Relaxed structures: ZrN on BeTe(001)

The contact is strained to fit the semiconductor's face, in one or more orientations, and the learned potential PET-MAD chose the terminations. DFT then relaxed each cell, with the semiconductor's middle held.

A periodic cell with two interfaces (Be40N48Te45Zr48), relaxed in r2SCAN:
181
Lattice="4.0024 8.0047 0 -8.0047 4.0024 0 -0.0391 -2.8899 40.0033" pbc="T T T"
Te -4.002 2.001 0
Te 0 2.001 0
Te -4.002 6.003 0
Te 0 6.003 0
Te -4.002 10.006 0
Be -2.001 2.001 1.415
Be -6.003 6.003 1.415
Be -2.001 6.003 1.415
Be 2.001 6.003 1.415
Be -2.001 10.006 1.415
Te -6.003 4.002 2.83
Te -2.001 4.002 2.83
Te 2.001 4.002 2.83
Te -2.001 8.005 2.83
Te 2.001 8.005 2.83
Be 0 0 4.245
Be -4.002 4.002 4.245
Be 0 4.002 4.245
Be -4.002 8.005 4.245
Be 0 8.005 4.245
Te -4.007 1.997 5.661
Te 0.002 2.002 5.674
Te -3.999 6.002 5.659
Te -0.007 6.001 5.662
Te -3.995 9.998 5.652
Be -2.012 2.003 7.081
Be -5.987 5.991 7.085
Be -2.01 5.998 7.087
Be 2.009 5.99 7.052
Be -2.003 9.983 7.08
Te -6.006 3.968 8.483
Te -2.009 4.009 8.503
Te 2.038 4.007 8.489
Te -2.006 7.989 8.538
Te 1.986 7.978 8.462
Be -0.027 0 9.867
Be -4.027 3.96 9.919
Be 0.034 3.997 9.877
Be 0.022 7.954 9.919
Be -4.001 8.007 9.974
Te 0.011 2.003 11.218
Te -3.95 1.92 11.322
Te 0.039 5.925 11.346
Te -4.067 5.954 11.355
Te -4.013 10.105 11.37
Zr 1.99 6.106 13.712
Zr -4.017 4.131 14.019
Zr -3.027 1.151 14.08
Zr -0.014 2.109 14.054
Zr -7.049 3.085 14.116
Zr -0.99 5.147 14.093
Zr -5.009 7.076 14.114
N -1.054 0.092 14.188
N -2.008 3.155 14.212
N 1.02 4.122 14.19
N -6.033 5.076 14.234
Zr -2.012 8.129 14.188
N -5.056 2.141 14.309
N -2.969 6.123 14.315
N 0.023 7.157 14.254
N -4.055 9.075 14.28
N -0.015 2.112 16.35
N -4.016 4.12 16.334
N -2.01 8.12 16.339
N -3.017 1.127 16.363
N -7.031 3.109 16.371
N -1 5.122 16.365
N 1.985 6.115 16.415
N -5.016 7.1 16.362
Zr -1.032 0.107 16.483
Zr -5.02 2.127 16.51
Zr -1.999 3.12 16.488
Zr 0.995 4.121 16.484
Zr -6.037 5.108 16.485
Zr -2.999 6.109 16.512
Zr 0.02 7.12 16.486
Zr -4.047 9.112 16.502
Zr -0.014 2.112 18.745
Zr -2.013 8.115 18.743
Zr -3.016 1.117 18.761
Zr -7.019 3.115 18.759
Zr -4.015 4.113 18.783
Zr -1.012 5.115 18.759
Zr 1.988 6.115 18.8
Zr -5.016 7.107 18.759
N -1.016 0.106 18.908
N -5.014 2.113 18.926
N -2.011 3.112 18.908
N 0.988 4.118 18.91
N -6.019 5.115 18.914
N -3.016 6.11 18.925
N -0.003 7.11 18.918
N -4.025 9.123 18.91
N -3.015 1.107 21.082
N -0.016 2.113 21.072
N -7.021 3.102 21.076
N -4.012 4.11 21.075
N -1.013 5.115 21.082
N 1.995 6.112 21.102
N -5.009 7.123 21.072
N -2.019 8.117 21.089
Zr -1.01 0.111 21.242
Zr -5.008 2.111 21.234
Zr -2.014 3.112 21.212
Zr 0.98 4.11 21.239
Zr -3.015 6.113 21.236
Zr -4.012 9.114 21.192
Zr -6.015 5.114 21.25
Zr -0.015 7.113 21.256
Zr -3.01 1.094 23.508
Zr -0.016 2.097 23.49
Zr -7.01 3.077 23.499
Zr -4.01 4.123 23.482
Zr -1.024 5.132 23.506
Zr 1.996 6.1 23.515
Zr -5.018 7.145 23.497
Zr -2.022 8.129 23.52
N -1.007 0.097 23.626
N -5 2.11 23.634
N 0.971 4.111 23.631
N -3.02 6.128 23.63
N -0.013 7.114 23.647
N -4.015 9.115 23.581
N -2.011 3.11 23.661
N -6.017 5.112 23.659
N -0.02 2.065 25.682
N -6.973 3.073 25.734
N -3.999 4.155 25.679
N -5.059 7.149 25.728
N -2.975 1.1 25.776
Zr -6.014 5.111 25.81
N -1.054 5.126 25.772
N 2.002 6.075 25.805
N -2.031 8.153 25.808
Zr -0.982 0.081 25.89
Zr -4.976 2.121 25.909
Zr 0.947 4.1 25.894
Zr -3.045 6.142 25.892
Zr -0.014 7.113 25.94
Zr -2.009 3.111 25.967
Zr -4.018 9.115 26.287
Te -0.127 -0.915 28.644
Te -3.95 7.138 28.641
Te -4.08 3.062 28.662
Te -0.033 3.181 28.656
Te -0.04 7.117 28.781
Be 1.983 3.123 30.048
Be -2.044 -0.919 30.126
Be -6.077 3.1 30.061
Be -2.05 3.12 30.076
Be -2.038 7.147 30.13
Te -6.062 1.136 31.53
Te -2.023 1.118 31.503
Te -6.046 5.116 31.463
Te -2.064 5.113 31.509
Te 1.975 5.088 31.523
Be -4.035 1.126 32.918
Be -0.034 1.118 32.917
Be -4.054 5.113 32.919
Be -0.048 5.1 32.917
Be -4.045 9.116 32.95
Te -0.038 -0.881 34.344
Te -4.043 3.118 34.342
Te -0.038 3.11 34.342
Te -4.045 7.109 34.347
Te -0.039 7.116 34.328
Be -2.04 -0.889 35.758
Be -6.043 3.114 35.758
Be -2.04 3.114 35.758
Be 1.962 3.114 35.758
Be -2.04 7.116 35.758
Te -6.043 1.112 37.173
Te -2.04 1.112 37.173
Te -6.043 5.115 37.173
Te -2.04 5.115 37.173
Te 1.962 5.115 37.173
Be -4.041 1.112 38.588
Be -0.039 1.112 38.588
Be -4.041 5.115 38.588
Be -0.039 5.115 38.588
Be -4.041 9.117 38.588

A periodic cell with two interfaces (Be40N45Te40Zr41), relaxed in r2SCAN:
166
Lattice="4.0024 4.0024 0 -12.0071 8.0047 0 1.2216 -1.7231 36.5377" pbc="T T T"
Te 0 2.001 0
Te -8.005 6.004 0
Te -4.002 6.003 0
Te 0 6.003 0
Te -8.005 10.006 0
Be -2.001 2.001 1.415
Be 2.001 2.001 1.415
Be -6.003 6.003 1.415
Be -2.001 6.003 1.415
Be -6.003 10.006 1.415
Te -6.004 4.002 2.83
Te -2.001 4.002 2.83
Te 2.001 4.002 2.83
Te -10.006 8.005 2.83
Te -6.003 8.005 2.83
Be 0 0 4.245
Be -4.002 4.002 4.245
Be 0 4.002 4.245
Be -8.005 8.005 4.245
Be -4.002 8.005 4.245
Te -4.007 6.02 5.636
Te 0.004 5.996 5.637
Te 0.002 1.993 5.662
Te -7.995 5.991 5.657
Te -7.992 10.011 5.687
Be -2.004 6.103 7.024
Be -2.007 1.972 7.054
Be 1.998 1.959 7.103
Be -5.995 5.975 7.081
Be -5.955 10.02 7.125
Te -2.096 4.026 8.377
Te -6.045 4.011 8.496
Te 1.834 4.021 8.544
Te -6.028 7.943 8.547
Te -10.097 8.002 8.497
Be -4.033 3.971 9.794
Be -8.116 8.127 9.822
Be -0.272 4.296 9.855
Be 2.928 3.915 10.714
Be -4.744 7.498 10.665
N -3.828 3.824 11.382
N -0.625 4.69 11.379
N -3.064 7.016 11.443
N -8.22 8.262 11.434
N -1.49 1.474 11.481
N 1.694 2.651 11.515
N -5.854 6.247 11.464
N -11.514 7.45 11.462
N -5.084 9.055 11.469
Zr -1.989 3.333 12.335
Zr -1.195 6.502 12.335
Zr -9.604 6.922 12.274
Zr -7.218 4.872 12.376
Zr 0.355 1.281 12.459
Zr -4.185 5.618 12.54
Zr -8.637 10.049 12.534
Zr 1.131 4.327 12.613
Zr -6.438 7.876 12.616
N -5.574 4.284 13.848
N -2.396 5.175 13.817
N -3.326 2.118 13.853
N -0.227 2.962 13.881
N -7.792 6.507 13.866
N -9.986 8.722 13.883
N -6.855 9.676 13.893
N 2.909 3.857 13.984
N -4.671 7.393 13.974
Zr -3.758 3.857 15.226
Zr -0.685 4.764 15.231
Zr -2.864 6.977 15.237
Zr -11.319 7.408 15.248
Zr -1.534 1.65 15.272
Zr 1.567 2.515 15.313
Zr -6.01 6.068 15.283
Zr -8.216 8.295 15.279
Zr -5.081 9.205 15.256
N 0.228 1.187 16.577
N 3.374 2.094 16.594
N -1.976 3.427 16.576
N 1.131 4.309 16.579
N -7.324 4.731 16.578
N -4.201 5.635 16.568
N -1.09 6.535 16.577
N -9.555 6.974 16.596
N -6.434 7.87 16.582
Zr 2.015 0.778 17.896
Zr -3.302 2.085 17.871
Zr -0.194 2.996 17.885
Zr 2.946 3.877 17.886
Zr -5.541 4.32 17.864
Zr -2.409 5.202 17.888
Zr -7.742 6.52 17.879
Zr -4.657 7.422 17.863
Zr -6.869 9.648 17.918
N 0.729 -0.584 19.237
N -1.536 1.655 19.226
N 1.589 2.531 19.227
N -3.752 3.893 19.212
N -0.645 4.801 19.208
N -6.02 6.05 19.237
N -2.866 6.979 19.222
N -8.176 8.328 19.235
N -5.102 9.207 19.236
Zr 0.158 1.1 20.624
Zr -1.929 3.495 20.619
Zr 1.048 4.239 20.582
Zr -7.395 4.679 20.571
Zr -0.984 6.557 20.607
Zr -9.504 7.107 20.625
Zr 3.424 2.132 20.658
Zr -4.28 5.62 20.652
Zr -6.43 7.808 20.659
N 2.025 0.858 21.734
N -2.386 5.303 21.675
N -3.208 2.102 21.761
N -6.745 9.681 21.764
N -5.614 4.252 21.908
N -7.788 6.481 21.925
N -0.209 2.895 21.962
N 2.803 3.883 21.958
N -4.662 7.422 22.053
Zr 1.571 2.441 23.048
Zr -2.787 6.814 23.048
Zr -1.72 1.7 23.07
Zr -5.281 9.301 23.109
Zr -6.088 6.032 23.158
Te 1.228 0.129 25.001
Te -2.78 4.299 24.953
Te 1.187 4.246 25.337
Te -6.796 8.141 25.255
Te -6.854 4.352 25.446
Be -0.695 0.253 26.587
Be -4.616 4.302 26.621
Be -0.911 4.323 26.597
Be -8.922 8.282 26.595
Be -4.901 8.284 26.784
Te -0.786 2.285 27.992
Te 3.225 2.269 28.015
Te -0.78 6.3 28.021
Te -8.836 6.314 28.081
Te -4.754 6.259 28.09
Be -2.765 2.265 29.442
Be 1.209 2.297 29.432
Be -6.796 6.276 29.474
Be -2.753 6.297 29.489
Be -6.823 10.286 29.49
Te 1.209 0.295 30.865
Te -6.785 4.287 30.884
Te -2.772 4.272 30.862
Te 1.222 4.281 30.863
Te -6.785 8.279 30.877
Be -0.78 0.278 32.293
Be -4.782 4.28 32.293
Be -0.78 4.28 32.293
Be -8.784 8.283 32.293
Be -4.782 8.283 32.293
Te -0.78 2.279 33.708
Te 3.223 2.279 33.708
Te -8.784 6.282 33.708
Te -4.782 6.282 33.708
Te -0.78 6.282 33.708
Be -2.781 2.279 35.123
Be 1.222 2.279 35.123
Be -6.783 6.282 35.123
Be -2.781 6.282 35.123
Be -6.783 10.284 35.123
